Relaxed structures: Immm Nb3B4(001) on Cmcm SnSe(010)

9 cells of Nb3B4(001) on 5 of SnSe(010), with [010] along [10-2]; the film is strained by +0.9% and −4.3% in the plane and +1.1% along its normal. The learned potential PET-MAD placed the film on the substrate, for up to three pairs of terminations. DFT then relaxed up to 6 Å on each side of the interface, with the rest of the substrate held and the rest of the film rigid, and the same atoms of each slab alone.

The interface (72 B, 54 Nb, 40 Se and 40 Sn atoms), relaxed in r2SCAN+rVV10:
206
Lattice="-8.4568 4.2553 0 -4.2284 -8.5105 0 0 0 50.4" pbc="T T F"
Sn -11.764 -4.422 7.519
Sn -7.536 -4.422 7.519
Sn -3.308 -4.422 7.519
Sn -7.536 -0.167 7.519
Sn -3.308 -0.167 7.519
Se -5.265 -6.454 7.765
Se -9.493 -2.199 7.765
Se -5.265 -2.199 7.765
Se -9.493 2.057 7.765
Se -5.265 2.057 7.765
Se -11.612 -4.332 10.219
Se -7.384 -4.332 10.219
Se -3.156 -4.332 10.219
Se -7.384 -0.076 10.219
Se -3.156 -0.076 10.219
Sn -5.438 -6.571 10.467
Sn -9.666 -2.316 10.467
Sn -5.438 -2.316 10.467
Sn -1.209 -2.316 10.467
Sn -5.438 1.939 10.467
Sn -7.4 -6.383 13.455
Sn -3.171 -6.383 13.455
Sn -7.4 -2.128 13.455
Sn -3.171 -2.128 13.455
Sn -7.4 2.128 13.455
Se -9.514 -4.255 13.702
Se -5.285 -4.255 13.702
Se -9.514 0 13.702
Se -5.285 0 13.702
Se -1.057 0 13.702
Se -7.4 -6.383 16.161
Se -3.171 -6.383 16.161
Se -7.4 -2.128 16.161
Se -3.171 -2.128 16.161
Se -7.4 2.128 16.161
Sn -9.514 -4.255 16.407
Sn -5.285 -4.255 16.407
Sn -9.514 0 16.407
Sn -5.285 0 16.407
Sn -1.057 0 16.407
Sn -11.628 -4.255 19.324
Sn -7.4 -4.255 19.324
Sn -3.171 -4.255 19.324
Sn -7.4 0 19.324
Sn -3.171 0 19.324
Se -5.285 -6.383 19.57
Se -9.514 -2.128 19.57
Se -5.285 -2.128 19.57
Se -1.057 -2.128 19.57
Se -5.286 2.128 19.57
Se -11.628 -4.255 22.03
Se -7.4 -4.255 22.03
Se -3.171 -4.255 22.03
Se -7.4 0 22.03
Se -3.171 0 22.03
Sn -5.285 -6.383 22.276
Sn -9.514 -2.128 22.276
Sn -5.285 -2.128 22.276
Sn -1.057 -2.128 22.276
Sn -5.286 2.128 22.276
Sn -7.613 1.372 24.777
Se -5.346 -4.723 25.143
Sn -3.141 -2.969 25.219
Se -9.49 -0.476 25.193
Sn -11.67 -2.612 25.294
Se -5.565 -0.243 25.647
Se -1.1 -0.203 25.605
Sn -7.41 -6.684 25.795
Sn -7.246 -2.794 25.956
Se -9.697 -4.565 26.118
Sn -2.759 -3.639 28.047
Sn -0.701 -0.092 28.171
Sn -5.901 0.21 28.206
Se -3.68 -6.212 28.255
Se -8.503 1.433 28.263
Se -3.348 -0.986 28.406
Sn -5.854 -3.14 28.568
Sn -10.205 -4.841 28.668
Se -7.214 -6.253 28.841
Se -8.687 -1.808 28.896
Nb -5.192 -5.438 30.531
Nb -8.015 -3.992 30.531
Nb -10.809 -2.585 30.53
Nb -3.785 -2.557 30.548
Nb -9.398 0.226 30.516
Nb -2.403 0.255 30.535
Nb -5.132 1.688 30.54
Nb -8.024 3.027 30.533
Nb -6.648 -1.192 30.596
B -4.492 -7.572 31.364
B -10.133 -4.717 31.426
B -3.072 -4.712 31.375
B -5.887 -3.311 31.415
B -1.669 -1.887 31.384
B -4.505 -0.451 31.408
B -7.289 0.945 31.391
B -7.292 -6.132 31.484
B -8.73 -1.884 31.512
B -3.781 -6.144 32.27
B -6.6 -4.711 32.305
B -9.41 -3.314 32.319
B -2.37 -3.31 32.27
B -5.199 -1.887 32.303
B -8.016 -0.463 32.323
B -0.961 -0.465 32.266
B -3.78 0.955 32.321
B -6.594 2.37 32.287
Nb -5.883 -6.845 33.24
Nb -8.713 -5.422 33.245
Nb -11.535 -4.013 33.22
Nb -4.487 -4.016 33.222
Nb -10.136 -1.18 33.247
Nb -3.07 -1.177 33.227
Nb -5.897 0.245 33.234
Nb -8.722 1.657 33.222
Nb -7.304 -2.603 33.253
B -3.781 -6.144 34.135
B -6.594 -4.724 34.148
B -9.424 -3.306 34.149
B -2.37 -3.302 34.135
B -5.19 -1.883 34.139
B -8.012 -0.463 34.146
B -0.963 -0.469 34.134
B -3.78 0.95 34.145
B -6.604 2.369 34.134
B -4.482 -7.56 35.098
B -7.303 -6.142 35.105
B -10.127 -4.724 35.1
B -3.081 -4.721 35.098
B -5.892 -3.304 35.102
B -8.715 -1.885 35.103
B -1.667 -1.887 35.093
B -4.485 -0.467 35.099
B -7.308 0.954 35.1
Nb -5.19 -5.432 35.874
Nb -8.009 -4.013 35.874
Nb -10.828 -2.595 35.874
Nb -3.781 -2.595 35.874
Nb -6.6 -1.177 35.874
Nb -9.419 0.242 35.874
Nb -2.372 0.242 35.874
Nb -5.191 1.66 35.874
Nb -8.009 3.079 35.874
Nb -4.487 -7.559 37.711
Nb -7.306 -6.141 37.711
Nb -10.125 -4.723 37.711
Nb -3.077 -4.723 37.711
Nb -5.896 -3.304 37.711
Nb -8.715 -1.886 37.711
Nb -1.668 -1.886 37.711
Nb -4.487 -0.467 37.711
Nb -7.306 0.951 37.711
B -5.192 -5.432 38.462
B -8.011 -4.014 38.462
B -10.83 -2.596 38.462
B -3.783 -2.596 38.462
B -6.602 -1.177 38.462
B -9.421 0.241 38.462
B -2.373 0.241 38.462
B -5.192 1.66 38.462
B -8.011 3.078 38.462
B -5.897 -6.851 39.423
B -8.716 -5.432 39.423
B -11.534 -4.014 39.423
B -4.487 -4.014 39.423
B -7.306 -2.596 39.423
B -10.125 -1.177 39.423
B -3.078 -1.177 39.423
B -5.897 0.241 39.423
B -8.716 1.66 39.423
Nb -3.781 -6.143 40.326
Nb -6.601 -4.724 40.326
Nb -9.419 -3.306 40.326
Nb -2.372 -3.306 40.326
Nb -5.191 -1.887 40.326
Nb -8.01 -0.469 40.326
Nb -0.963 -0.469 40.326
Nb -3.781 0.949 40.326
Nb -6.601 2.368 40.326
B -5.896 -6.852 41.235
B -8.714 -5.434 41.235
B -11.533 -4.016 41.235
B -4.486 -4.016 41.235
B -7.305 -2.597 41.235
B -10.124 -1.179 41.235
B -3.077 -1.179 41.235
B -5.896 0.24 41.235
B -8.714 1.658 41.235
B -5.191 -5.435 42.19
B -8.01 -4.016 42.19
B -10.829 -2.598 42.19
B -3.782 -2.598 42.19
B -6.601 -1.18 42.19
B -9.42 0.239 42.19
B -2.373 0.239 42.19
B -5.191 1.657 42.19
B -8.01 3.076 42.19
Nb -4.486 -7.562 42.908
Nb -7.305 -6.143 42.908
Nb -10.124 -4.725 42.908
Nb -3.076 -4.725 42.908
Nb -5.895 -3.306 42.908
Nb -8.714 -1.888 42.908
Nb -1.667 -1.888 42.908
Nb -4.486 -0.469 42.908
Nb -7.305 0.949 42.908

The strained slab of Immm Nb3B4(001) alone (72 B and 54 Nb atoms), relaxed in r2SCAN+rVV10:
126
Lattice="-8.4568 4.2553 0 -4.2284 -8.5105 0 0 0 25.6" pbc="T T F"
Nb -5.189 -5.438 6.641
Nb -8.008 -4.019 6.641
Nb -10.827 -2.601 6.641
Nb -3.779 -2.601 6.641
Nb -6.598 -1.182 6.641
Nb -9.417 0.236 6.641
Nb -2.37 0.236 6.641
Nb -5.189 1.654 6.641
Nb -8.008 3.073 6.641
B -4.484 -7.565 7.377
B -7.303 -6.147 7.377
B -10.122 -4.728 7.377
B -3.075 -4.728 7.377
B -5.894 -3.31 7.377
B -8.713 -1.892 7.377
B -1.665 -1.892 7.377
B -4.484 -0.473 7.377
B -7.303 0.945 7.377
B -3.779 -6.147 8.285
B -6.598 -4.728 8.285
B -9.417 -3.31 8.285
B -2.37 -3.31 8.285
B -5.189 -1.892 8.285
B -8.008 -0.473 8.285
B -0.96 -0.473 8.285
B -3.779 0.945 8.285
B -6.598 2.364 8.285
Nb -5.894 -6.856 9.235
Nb -8.712 -5.438 9.235
Nb -11.531 -4.019 9.235
Nb -4.484 -4.019 9.235
Nb -7.303 -2.601 9.235
Nb -10.122 -1.182 9.235
Nb -3.075 -1.182 9.235
Nb -5.894 0.236 9.235
Nb -8.713 1.654 9.235
B -3.779 -6.147 10.147
B -6.598 -4.728 10.147
B -9.417 -3.31 10.147
B -2.37 -3.31 10.147
B -5.189 -1.892 10.147
B -8.008 -0.473 10.147
B -0.96 -0.473 10.147
B -3.779 0.945 10.147
B -6.598 2.364 10.147
B -4.484 -7.565 11.104
B -7.303 -6.147 11.104
B -10.122 -4.729 11.104
B -3.075 -4.728 11.104
B -5.894 -3.31 11.104
B -8.713 -1.892 11.104
B -1.665 -1.892 11.104
B -4.484 -0.473 11.104
B -7.303 0.945 11.104
Nb -5.189 -5.438 11.882
Nb -8.008 -4.019 11.882
Nb -10.827 -2.601 11.882
Nb -3.779 -2.601 11.882
Nb -6.598 -1.182 11.882
Nb -9.417 0.236 11.882
Nb -2.37 0.236 11.882
Nb -5.189 1.654 11.882
Nb -8.008 3.073 11.882
Nb -4.485 -7.565 13.718
Nb -7.304 -6.147 13.718
Nb -10.123 -4.728 13.718
Nb -3.075 -4.728 13.718
Nb -5.894 -3.31 13.718
Nb -8.713 -1.892 13.718
Nb -1.666 -1.892 13.718
Nb -4.485 -0.473 13.718
Nb -7.304 0.945 13.718
B -5.19 -5.438 14.469
B -8.009 -4.02 14.469
B -10.828 -2.601 14.469
B -3.781 -2.601 14.469
B -6.6 -1.183 14.469
B -9.419 0.235 14.469
B -2.371 0.235 14.469
B -5.19 1.654 14.469
B -8.009 3.072 14.469
B -5.895 -6.857 15.431
B -8.714 -5.438 15.431
B -11.533 -4.02 15.431
B -4.485 -4.02 15.431
B -7.304 -2.601 15.431
B -10.123 -1.183 15.431
B -3.076 -1.183 15.431
B -5.895 0.235 15.431
B -8.714 1.654 15.431
Nb -3.78 -6.149 16.333
Nb -6.599 -4.73 16.333
Nb -9.418 -3.312 16.333
Nb -2.37 -3.312 16.333
Nb -5.189 -1.893 16.333
Nb -8.008 -0.475 16.333
Nb -0.961 -0.475 16.333
Nb -3.78 0.944 16.333
Nb -6.599 2.362 16.333
B -5.894 -6.858 17.243
B -8.713 -5.44 17.243
B -11.532 -4.021 17.243
B -4.484 -4.021 17.243
B -7.303 -2.603 17.243
B -10.122 -1.184 17.243
B -3.075 -1.184 17.243
B -5.894 0.234 17.243
B -8.713 1.652 17.243
B -5.19 -5.441 18.197
B -8.009 -4.022 18.197
B -10.828 -2.604 18.197
B -3.78 -2.604 18.197
B -6.599 -1.185 18.197
B -9.418 0.233 18.197
B -2.371 0.233 18.197
B -5.19 1.651 18.197
B -8.009 3.07 18.197
Nb -4.484 -7.567 18.915
Nb -7.303 -6.149 18.915
Nb -10.122 -4.731 18.915
Nb -3.075 -4.731 18.915
Nb -5.894 -3.312 18.915
Nb -8.713 -1.894 18.915
Nb -1.665 -1.894 18.915
Nb -4.484 -0.475 18.915
Nb -7.303 0.943 18.915
